Relaxed surfaces of Nb12SbGe3 (Fm-3)

Miller indices refer to the conventional cell with roughly a = 10.3 Å. A slab's termination, or an adsorbate's site, needn't be the most stable one. Unless it was free, the lattice is the bulk crystal's, which may come from another functional.

A (311) slab (24 Ge, 96 Nb and 8 Sb atoms), relaxed in r2SCAN:
128
Lattice="12.6961 0 0 4.232 14.0361 0 0 0 27.2823" pbc="T T F"
Ge 4.28 6.261 7.622
Nb 1.765 5.316 7.889
Nb 4.069 3.607 8.032
Nb 4.192 12.207 8.015
Nb 11.12 5.401 8.093
Nb 6.135 10.286 8.114
Nb 13.237 12.449 8.096
Ge 10.713 0.719 8.33
Ge 12.85 7.68 8.301
Nb 9.284 3.13 8.577
Nb 11.41 10.174 8.56
Nb 12.132 3.213 8.655
Nb 6.29 4.761 8.673
Nb 14.261 10.237 8.65
Nb 8.376 11.739 8.705
Sb 6.355 1.821 8.786
Sb 8.55 8.803 8.818
Nb 5.872 7.639 9.268
Nb 2.718 7.826 9.295
Nb 3.729 0.636 9.364
Nb 0.58 0.896 9.453
Nb 8.457 5.874 9.506
Nb 10.505 12.909 9.454
Ge 2.134 3.233 9.861
Ge 4.203 10.207 9.905
Nb 15.362 12.58 10.02
Nb 8.478 0.269 10.101
Nb 13.224 5.553 10.093
Nb 10.641 7.281 10.112
Nb 5.799 12.594 10.132
Nb 3.708 5.566 10.193
Ge 10.608 4.455 10.643
Ge 12.712 11.504 10.618
Nb 7.977 3.336 10.846
Nb 10.099 10.377 10.834
Nb 10.564 1.665 10.908
Nb 4.79 3.323 10.902
Nb 12.691 8.699 10.876
Nb 6.929 10.347 10.874
Ge 6.332 5.704 11.355
Ge 8.456 12.723 11.366
Nb 2.715 1.105 11.657
Nb 5.771 1.083 11.689
Nb 12.71 2.916 11.686
Nb 4.836 8.123 11.668
Nb 7.899 8.107 11.708
Nb 14.82 9.953 11.677
Sb 0.012 0.01 12.119
Sb 2.141 7.053 12.092
Nb 9.017 5.91 12.418
Nb 11.132 12.924 12.412
Nb 2.126 4.132 12.534
Nb 12.184 5.94 12.489
Nb 4.238 11.144 12.538
Nb 14.28 12.944 12.483
Ge 8.473 1.268 12.841
Ge 10.594 8.293 12.836
Nb 6.832 3.607 13.241
Nb 10.049 3.646 13.246
Nb 8.946 10.613 13.23
Nb 12.168 10.669 13.219
Nb 4.264 5.385 13.263
Nb 6.378 12.398 13.268
Ge 4.235 2.55 13.639
Ge 6.345 9.572 13.644
Nb 6.316 6.737 14.019
Nb 3.748 8.516 14.041
Nb 13.228 8.476 14.036
Nb 8.434 13.761 14.014
Nb 1.634 1.509 14.053
Nb 11.108 1.453 14.063
Ge 12.683 3.829 14.446
Ge 14.803 10.854 14.441
Nb 6.343 0.978 14.745
Nb 8.454 7.99 14.749
Nb 11.093 6.182 14.794
Nb 13.229 13.214 14.799
Nb 14.259 6.212 14.865
Nb 16.377 13.234 14.87
Sb 8.439 5.069 15.191
Sb 10.568 12.112 15.164
Nb 8.457 2.169 15.605
Nb 2.681 4.015 15.574
Nb 5.744 3.999 15.614
Nb 10.567 9.206 15.596
Nb 4.809 11.04 15.593
Nb 7.865 11.017 15.625
Ge 4.248 6.418 15.928
Ge 6.356 13.436 15.917
Nb 13.177 1.745 16.449
Nb 3.651 1.775 16.409
Nb 10.585 3.423 16.406
Nb 5.79 8.799 16.38
Nb 15.299 8.786 16.437
Nb 12.712 10.457 16.375
Ge 12.668 7.667 16.639
Ge 10.565 0.618 16.664
Nb 6.872 6.556 17.089
Nb 12.635 4.841 17.171
Nb 10.052 6.569 17.189
Nb 14.798 11.853 17.181
Nb 9.013 13.564 17.15
Nb 12.147 13.578 17.262
Ge 6.377 1.915 17.378
Ge 8.446 8.889 17.421
Nb 2.123 6.248 17.776
Nb 10 11.226 17.829
Nb 4.307 13.249 17.828
Nb 6.851 11.487 17.918
Nb 7.862 4.296 17.987
Nb 4.708 4.483 18.015
Sb 2.03 3.319 18.464
Sb 4.225 10.301 18.497
Nb 2.204 0.383 18.577
Nb 9.015 1.885 18.632
Nb 4.29 7.361 18.609
Nb 11.144 8.909 18.628
Nb 11.866 1.948 18.722
Nb 13.992 8.992 18.705
Ge 10.427 4.442 18.981
Ge 12.563 11.403 18.953
Nb 4.445 1.836 19.168
Nb 12.157 6.721 19.189
Nb 14.271 13.709 19.187
Nb 6.511 8.515 19.251
Nb 10.62 13.952 19.267
Nb 8.815 6.806 19.393
Ge 6.3 5.861 19.661
